Relaxed structures: Fm-3m Al(100) on P42/mnm GeO2(100)

3 cells of Al(100) on 2 of GeO2(100), with [011] along [001]; the film is strained by +4.3% and +2.2% in the plane and −3.1% along its normal. The learned potential PET-MAD placed the film on the substrate, for up to three pairs of terminations. DFT then relaxed up to 6 Å on each side of the interface, with the rest of the substrate held and the rest of the film rigid, and the same atoms of each slab alone.

The strained slab of Fm-3m Al(100) alone (Al18), relaxed in r2SCAN+rVV10:
18
Lattice="2.8753 0 0 0 8.7991 0 0 0 23.04" pbc="T T F"
Al 1.242 1.82 6.596
Al 1.242 4.753 6.596
Al 1.242 7.686 6.596
Al 2.68 0.353 8.54
Al 2.68 3.286 8.54
Al 2.68 6.219 8.54
Al 1.242 1.82 10.439
Al 1.242 4.753 10.439
Al 1.242 7.686 10.439
Al 2.68 0.354 12.503
Al 2.68 3.287 12.503
Al 2.68 6.22 12.503
Al 1.242 1.82 14.461
Al 1.242 4.753 14.461
Al 1.242 7.686 14.461
Al 2.677 0.35 16.438
Al 2.677 3.283 16.438
Al 2.677 6.216 16.438
